Relaxed crystal structures

ZnCrO4 (I-4), relaxed in r2SCAN:
{"group": "I-4", "cell": {"a": 5.274, "c": 8.15}, "sites": [["Cr", "2a", 0, 0, 0], ["Zn", "2c", 0, 0.5, 0.25], ["O", "8g", 0.117, 0.2266, 0.115]]}

HgCrO4 (Pnma), relaxed in r2SCAN:
{"group": "Pnma", "cell": {"a": 10.839, "b": 6.705, "c": 4.991}, "sites": [["Hg", "4c", 0.1594, 0.25, 0.2329], ["Cr", "4c", 0.4112, 0.25, 0.8304], ["O", "4c", 0.0544, 0.25, 0.753], ["O", "4c", 0.4062, 0.25, 0.1522], ["O", "8d", 0.1648, 0.5501, 0.2112]]}

HgCrO4 (Pmn21), relaxed in r2SCAN:
{"group": "Pmn2_1", "cell": {"a": 6.711, "b": 5.318, "c": 4.933}, "sites": [["Hg", "2a", 0, 0.3265, 0.98], ["Cr", "2a", 0, 0.824, 0.5393], ["O", "2a", 0, 0.8266, 0.8657], ["O", "2a", 0, 1.1118, 0.437], ["O", "4b", 0.1989, 0.6638, 0.4267]]}

HgCrO4 (C2/c), relaxed in r2SCAN+U:
{"group": "C2/c", "cell": {"a": 5.739, "b": 9.103, "c": 7.24, "beta": 96.92}, "sites": [["Hg", "4a", 0, 0, 0], ["Cr", "4e", 0, 0.37, 0.25], ["O", "8f", 0.0014, 0.2703, 0.0685], ["O", "8f", 0.2443, 0.4773, 0.2699]]}

CuTcO4 (P-1), relaxed in r2SCAN:
{"group": "P-1", "cell": {"a": 4.618, "b": 5.687, "c": 4.851, "alpha": 87.87, "beta": 91.64, "gamma": 88.83}, "sites": [["Cu", "2i", 0.4886, 0.6754, 0.2479], ["Tc", "2i", 0.0261, 0.1825, 0.249], ["O", "2i", 0.2573, 0.3815, 0.4066], ["O", "2i", 0.2118, 0.8954, 0.4342], ["O", "2i", 0.7394, 0.3607, 0.1041], ["O", "2i", 0.7741, 0.8843, 0.0545]]}

CuTcO4 (P21/c), relaxed in r2SCAN:
{"group": "P2_1/n", "cell": {"a": 5.319, "b": 4.539, "c": 6.235, "beta": 122.71}, "sites": [["Tc", "2a", 0, 0, 0], ["Cu", "2d", 0, 0, 0.5], ["O", "4e", 0.3301, 0.2837, 0.1749], ["O", "4e", 0.2873, 0.2948, 0.5945]]}
